Relaxed structures: InAs/AlAs0.375Sb0.625 on AlSb(001)

Each layer is strained to the substrate's lattice, and an alloy is one quasirandom cell.

Bulk AlAs0.375Sb0.625, strained in its (001) plane (AlAs0.375Sb0.625), relaxed in r2SCAN+rVV10:
{"group": "Pm", "cell": {"a": 8.719, "b": 8.719, "c": 11.559, "beta": 90.0}, "sites": [["Al", "1a", 0.252, 0, 0.3125], ["Al", "1a", 0.2639, 0, 0.8179], ["Al", "1a", 0.7348, 0, 0.8223], ["Al", "1a", 0.7495, 0, 0.3252], ["Al", "1b", 0.2506, 0.5, 0.8075], ["Al", "1b", 0.2627, 0.5, 0.3049], ["Al", "1b", 0.7352, 0.5, 0.3171], ["Al", "1b", 0.7495, 0.5, 0.8126], ["Al", "2c", 0.0013, 0.2351, 0.5539], ["Al", "2c", 0.0145, 0.2491, 0.0753], ["Al", "2c", 0.4871, 0.2366, 0.0662], ["Al", "2c", 0.4979, 0.2489, 0.545], ["As", "1a", 0.0039, 0, 0.4306], ["As", "1a", 0.495, 0, 0.9438], ["As", "1a", 0.497, 0, 0.4317], ["As", "1b", 0.4951, 0.5, 0.4325], ["As", "2c", 0.255, 0.2463, 0.1942], ["Sb", "1a", 0.0035, 0, 0.9421], ["Sb", "1b", 0.0026, 0.5, 0.4327], ["Sb", "1b", 0.0045, 0.5, 0.9429], ["Sb", "1b", 0.4959, 0.5, 0.9433], ["Sb", "2c", 0.2538, 0.2453, 0.6819], ["Sb", "2c", 0.7456, 0.2456, 0.6826], ["Sb", "2c", 0.7468, 0.2463, 0.1911]]}

A superlattice of the two layers (24 Al, 35 As, 24 In and 13 Sb atoms), relaxed in r2SCAN:
96
Lattice="8.7186 0 0 0 8.7186 0 0 0 35.3297" pbc="T T T"
In 4.33 0.014 0.635
In 4.33 4.346 0.635
In 0.029 0.076 0.695
In 0.029 4.283 0.695
As 6.524 0.016 2.149
As 6.524 4.343 2.149
As 2.196 0.016 2.208
As 2.196 4.343 2.208
In 2.201 2.18 3.729
In 6.518 2.18 3.69
In 2.181 6.539 3.695
In 6.539 6.539 3.657
As 4.369 2.18 5.237
As 8.71 2.18 5.198
As 4.369 6.539 5.195
As 8.711 6.539 5.191
In 4.363 4.37 6.727
In 8.716 4.361 6.712
In 4.363 8.708 6.727
In 8.716 8.717 6.713
As 2.177 4.362 8.234
As 6.543 4.362 8.231
As 2.177 8.716 8.234
As 6.543 8.715 8.231
In 6.541 2.18 9.737
In 6.541 6.539 9.742
In 2.18 2.18 9.751
In 2.179 6.539 9.755
As 4.37 2.18 11.259
As 8.71 2.18 11.26
As 4.369 6.539 11.261
As 8.71 6.539 11.258
In 4.379 0.001 12.775
In 4.379 4.359 12.775
In 8.702 4.362 12.769
In 8.702 8.715 12.769
As 2.177 4.364 14.246
As 2.177 8.714 14.246
As 6.544 4.364 14.323
As 6.544 8.714 14.323
In 2.164 2.18 15.734
In 6.554 2.18 15.838
In 2.184 6.539 15.754
In 6.54 6.539 15.858
As 0.053 2.18 17.342
As 4.308 2.18 17.29
As 0.056 6.539 17.342
As 4.311 6.539 17.339
Al 4.242 0.026 18.588
Al 4.242 4.333 18.588
Al 0.126 4.362 18.624
Al 0.126 8.716 18.624
As 2.201 0.013 20.034
Sb 6.526 0.014 19.996
As 2.201 4.346 20.034
Sb 6.526 4.345 19.996
Al 2.265 6.539 21.339
Al 2.194 2.18 21.394
Al 6.533 2.18 21.533
Al 6.429 6.539 21.48
As 0.03 2.18 22.779
As 4.332 2.18 22.783
Sb 0.021 6.539 22.844
As 4.316 6.539 22.799
Al 4.341 0.011 24.112
Al 4.341 4.349 24.112
Al 0.011 0.139 24.227
Al 0.011 4.221 24.227
Sb 2.215 0.043 25.709
Sb 6.499 0.041 25.716
Sb 2.215 4.316 25.709
Sb 6.499 4.318 25.716
Al 2.185 6.539 27.17
Al 6.535 6.539 27.224
Al 2.301 2.18 27.293
Al 6.403 2.18 27.338
Sb 0.027 2.18 28.735
Sb 0.037 6.539 28.743
Sb 4.326 6.539 28.745
As 4.317 2.18 28.751
Al 4.251 0.118 30.176
Al 4.251 4.241 30.176
Al 0.125 0.008 30.283
Al 0.125 4.351 30.283
Sb 6.509 0.037 31.639
Sb 6.509 4.323 31.639
As 2.227 0.035 31.657
As 2.227 4.324 31.657
Al 2.304 6.539 32.941
Al 2.194 2.18 33.049
Al 6.39 6.539 33.098
Al 6.543 2.18 33.211
As 0.046 2.18 34.415
As 4.327 2.18 34.418
Sb 0.028 6.539 34.375
As 4.305 6.539 34.432
